Relaxed structures: FePd2Au

Films of FePd2Au with (110) faces were cut to different thicknesses. Each has the bulk's composition, and bare surfaces. The in-plane lattice was held at the bulk's, and all atoms relaxed.

FePd2Au (P4/mmm), spin-polarized, relaxed in r2SCAN (doubtful: it relaxed to a cell whose proportions differ from the given one's by over 8%):
{"group": "P4/mmm", "cell": {"a": 2.901, "c": 7.177}, "sites": [["Au", "1b", 0, 0, 0.5], ["Fe", "1a", 0, 0, 0], ["Pd", "2h", 0.5, 0.5, 0.2217]]}

The (110) surface of FePd2Au (P4/mmm), 3.9 Å film, spin-polarized, relaxed in PBEsol:
8
Lattice="7.5812 0 0 0 3.9134 0 0 0 14.9567" pbc="T T F"
Pd 1.753 0 6.526
Pd 5.828 0 6.526
Au 3.791 1.957 6.464
Fe 0 1.957 6.671
Fe 0 0 8.286
Pd 1.753 1.957 8.431
Pd 5.828 1.957 8.431
Au 3.791 0 8.493

The (110) surface of FePd2Au (P4/mmm), 3.9 Å film, spin-polarized, relaxed in r2SCAN:
8
Lattice="7.1786 0 0 0 4.1035 0 0 0 14.9567" pbc="T T F"
Fe 0 2.052 6.436
Pd 1.53 0 6.501
Pd 5.649 0 6.501
Au 3.589 2.052 6.498
Fe 0 0 8.521
Au 3.589 0 8.459
Pd 1.53 2.052 8.455
Pd 5.649 2.052 8.455

The (110) surface of FePd2Au (P4/mmm), 5.9 Å film, spin-polarized, relaxed in PBEsol:
12
Lattice="7.5812 0 0 0 3.9134 0 0 0 16.9134" pbc="T T F"
Au 3.791 1.957 6.416
Pd 1.691 0 6.522
Pd 5.891 0 6.522
Fe 0 1.957 6.721
Fe 0 0 8.457
Au 3.791 0 8.457
Pd 1.801 1.957 8.457
Pd 5.781 1.957 8.457
Fe 0 1.957 10.192
Pd 1.691 0 10.391
Pd 5.891 0 10.391
Au 3.791 1.957 10.497

The (110) surface of FePd2Au (P4/mmm), 5.9 Å film, spin-polarized, relaxed in r2SCAN:
12
Lattice="7.1786 0 0 0 4.1035 0 0 0 16.9134" pbc="T T F"
Fe 0 2.052 6.428
Au 3.589 2.052 6.41
Pd 1.567 0 6.456
Pd 5.612 0 6.456
Fe 0 0 8.457
Au 3.589 0 8.457
Pd 1.587 2.052 8.457
Pd 5.591 2.052 8.457
Pd 1.567 0 10.457
Pd 5.612 0 10.457
Fe 0 2.052 10.486
Au 3.589 2.052 10.503

The (110) surface of FePd2Au (P4/mmm), 7.8 Å film, spin-polarized, relaxed in PBEsol:
16
Lattice="7.5812 0 0 0 3.9134 0 0 0 18.8701" pbc="T T F"
Au 3.791 1.957 6.392
Pd 1.656 0 6.531
Pd 5.925 0 6.531
Fe 0 1.957 6.743
Au 3.791 0 8.382
Fe 0 0 8.53
Pd 1.787 1.957 8.463
Pd 5.795 1.957 8.463
Fe 0 1.957 10.34
Pd 1.787 0 10.407
Pd 5.795 0 10.407
Au 3.791 1.957 10.488
Fe 0 0 12.127
Pd 1.656 1.957 12.34
Pd 5.925 1.957 12.34
Au 3.791 0 12.478

The (110) surface of FePd2Au (P4/mmm), 7.8 Å film, spin-polarized, relaxed in r2SCAN:
16
Lattice="7.1786 0 0 0 4.1035 0 0 0 18.8701" pbc="T T F"
Pd 1.541 0 6.417
Pd 5.638 0 6.417
Fe 0 2.052 6.418
Au 3.589 2.052 6.353
Fe 0 0 8.447
Au 3.589 0 8.381
Pd 1.613 2.052 8.406
Pd 5.566 2.052 8.406
Fe 0 2.052 10.424
Pd 1.613 0 10.464
Pd 5.566 0 10.464
Au 3.589 2.052 10.489
Fe 0 0 12.452
Au 3.589 0 12.517
Pd 1.541 2.052 12.454
Pd 5.638 2.052 12.454
